Relaxed point defects in Ti3B4 (Immm)

Each is one defect in a periodic cell, named by the atoms that it adds and removes. Nearby atoms may have rearranged, and its site needn't be the most stable one. Unless it was free, the lattice is the bulk crystal's, which may come from another functional.

P in place of one Ti atom (B60PTi44), relaxed in PBEsol:
105
Lattice="0 9.6794 0 7.5548 -4.8397 6.8253 7.5548 4.8397 -6.8253" pbc="T T T"
B 7.553 6.501 -5.103
B 7.553 12.858 -5.103
B 7.562 9.679 -5.035
Ti 6.132 4.84 -4.302
Ti 6.071 8.05 -4.307
Ti 9.066 8.057 -4.311
Ti 6.071 11.309 -4.307
Ti 9.066 11.302 -4.311
P 9.066 4.84 -3.61
Ti 4.549 3.231 -2.542
Ti 7.572 3.232 -2.51
Ti 10.559 3.232 -2.51
Ti 4.549 6.449 -2.542
Ti 7.572 6.447 -2.51
Ti 10.559 6.447 -2.51
Ti 4.545 9.679 -2.545
Ti 7.56 9.679 -2.534
Ti 10.571 9.679 -2.534
B 3.025 1.617 -1.821
B 6.05 1.613 -1.81
B 9.066 1.607 -1.798
B 12.081 1.613 -1.81
B 3.03 4.84 -1.82
B 6.053 4.84 -1.793
B 12.079 4.84 -1.793
B 3.025 8.062 -1.821
B 6.05 8.066 -1.81
B 9.066 8.073 -1.798
B 12.081 8.066 -1.81
B 9.066 4.84 -1.644
B 1.511 1.614 -0.899
B 4.534 1.616 -0.894
B 7.554 1.608 -0.878
B 10.578 1.608 -0.878
B 13.598 1.616 -0.894
B 1.511 4.84 -0.901
B 4.537 4.84 -0.888
B 13.594 4.84 -0.888
B 1.511 8.066 -0.899
B 4.534 8.064 -0.894
B 7.554 8.071 -0.878
B 10.578 8.071 -0.878
B 13.598 8.064 -0.894
B 7.536 4.84 -0.84
B 10.595 4.84 -0.84
Ti 3.021 3.238 -0.027
Ti 6.046 3.225 -0.001
Ti 9.066 3.209 0.025
Ti 12.085 3.225 -0.001
Ti 3.021 6.441 -0.027
Ti 6.046 6.455 -0.001
Ti 9.066 6.47 0.025
Ti 12.085 6.455 -0.001
Ti 3.014 9.679 -0.024
Ti 6.038 9.679 -0.008
Ti 9.066 9.679 -0.003
Ti 12.094 9.679 -0.008
B 1.511 1.623 0.846
B 1.511 8.057 0.846
B 4.53 1.609 0.862
B 7.547 1.606 0.883
B 10.584 1.606 0.883
B 13.601 1.609 0.862
B 1.511 4.84 0.86
B 4.531 4.84 0.876
B 7.547 4.84 0.903
B 10.584 4.84 0.903
B 13.6 4.84 0.876
B 4.53 8.07 0.862
B 7.547 8.074 0.883
B 10.584 8.074 0.883
B 13.601 8.07 0.862
B 3.024 1.661 1.722
B 3.024 8.018 1.722
B 6.025 1.599 1.805
B 9.066 1.608 1.802
B 12.106 1.599 1.805
B 3.015 4.84 1.79
B 6.034 4.84 1.812
B 9.066 4.84 1.815
B 12.098 4.84 1.812
B 6.025 8.08 1.805
B 9.066 8.072 1.802
B 12.106 8.08 1.805
Ti 4.444 0 2.523
Ti 7.553 0 2.528
Ti 10.579 0 2.528
Ti 4.506 3.21 2.518
Ti 7.545 3.22 2.531
Ti 10.586 3.22 2.531
Ti 4.506 6.469 2.518
Ti 7.545 6.46 2.531
Ti 10.586 6.46 2.531
Ti 6.028 -1.609 4.284
Ti 9.066 -1.609 4.277
Ti 6.028 1.609 4.284
Ti 9.066 1.609 4.277
Ti 6.032 4.84 4.281
Ti 9.066 4.84 4.284
B 7.551 -3.223 5.004
B 7.547 0 5.005
B 7.551 3.223 5.004
Ti 7.555 -1.602 6.798
Ti 7.555 1.602 6.798
Ti 7.563 4.84 6.801

P in place of one B atom (B59PTi45), relaxed in PBEsol:
105
Lattice="0 9.6794 0 7.5548 -4.8397 6.8253 7.5548 4.8397 -6.8253" pbc="T T T"
B 7.552 6.458 -5.028
B 7.557 9.679 -5.021
B 7.552 12.9 -5.028
Ti 9.066 4.84 -4.352
Ti 6.044 4.84 -4.298
Ti 6.04 8.069 -4.297
Ti 9.066 8.066 -4.298
Ti 6.04 11.29 -4.297
Ti 9.066 11.293 -4.298
Ti 4.526 3.223 -2.529
Ti 7.495 3.178 -2.541
Ti 10.636 3.178 -2.541
Ti 4.526 6.456 -2.529
Ti 7.495 6.501 -2.541
Ti 10.636 6.501 -2.541
Ti 4.524 9.679 -2.529
Ti 7.555 9.679 -2.53
Ti 10.576 9.679 -2.53
P 9.066 4.84 -1.945
B 3.019 1.613 -1.805
B 6.034 1.6 -1.798
B 9.066 1.607 -1.802
B 12.098 1.6 -1.798
B 3.017 4.84 -1.804
B 6.021 4.84 -1.804
B 12.111 4.84 -1.804
B 3.019 8.066 -1.805
B 6.034 8.079 -1.798
B 9.066 8.073 -1.802
B 12.098 8.079 -1.798
B 1.511 1.616 -0.883
B 4.527 1.61 -0.879
B 7.551 1.602 -0.876
B 10.58 1.602 -0.876
B 13.605 1.61 -0.879
B 1.511 4.84 -0.88
B 4.52 4.84 -0.878
B 13.611 4.84 -0.878
B 1.511 8.064 -0.883
B 4.527 8.069 -0.879
B 7.551 8.077 -0.876
B 10.58 8.077 -0.876
B 13.605 8.069 -0.879
B 7.466 4.84 -0.833
B 10.665 4.84 -0.833
Ti 6.039 0 0.003
Ti 9.066 0 0.002
Ti 12.092 0 0.003
Ti 0.001 3.228 -0.001
Ti 3.021 3.228 -0.001
Ti 6.031 3.218 0.007
Ti 9.066 3.211 0.019
Ti 12.1 3.218 0.007
Ti 0.001 6.452 -0.001
Ti 3.021 6.452 -0.001
Ti 6.031 6.462 0.007
Ti 9.066 6.469 0.019
Ti 12.1 6.462 0.007
Ti 0.002 9.679 -0.002
Ti 3.02 9.679 -0.002
B 1.511 1.624 0.872
B 4.532 1.614 0.879
B 7.553 1.609 0.882
B 10.578 1.609 0.882
B 13.599 1.614 0.879
B 1.511 4.84 0.879
B 4.53 4.84 0.882
B 7.55 4.84 0.897
B 10.581 4.84 0.897
B 13.602 4.84 0.882
B 1.511 8.056 0.872
B 4.532 8.066 0.879
B 7.553 8.071 0.882
B 10.578 8.071 0.882
B 13.599 8.066 0.879
B 3.024 1.619 1.797
B 6.043 1.611 1.806
B 9.066 1.611 1.806
B 12.089 1.611 1.806
B 3.02 4.84 1.804
B 6.04 4.84 1.814
B 9.066 4.84 1.811
B 12.091 4.84 1.814
B 3.024 8.061 1.797
B 6.043 8.069 1.806
B 9.066 8.068 1.806
B 12.089 8.069 1.806
Ti 4.533 0 2.527
Ti 7.551 0 2.532
Ti 10.58 0 2.532
Ti 4.536 3.229 2.529
Ti 7.554 3.223 2.532
Ti 10.578 3.223 2.532
Ti 4.536 6.45 2.529
Ti 7.554 6.456 2.532
Ti 10.578 6.456 2.532
Ti 6.051 -1.617 4.296
Ti 9.066 -1.612 4.295
Ti 6.051 1.617 4.296
Ti 9.066 1.612 4.295
Ti 6.053 4.84 4.296
Ti 9.066 4.84 4.296
B 7.557 -3.226 5.02
B 7.56 0 5.021
B 7.557 3.226 5.02
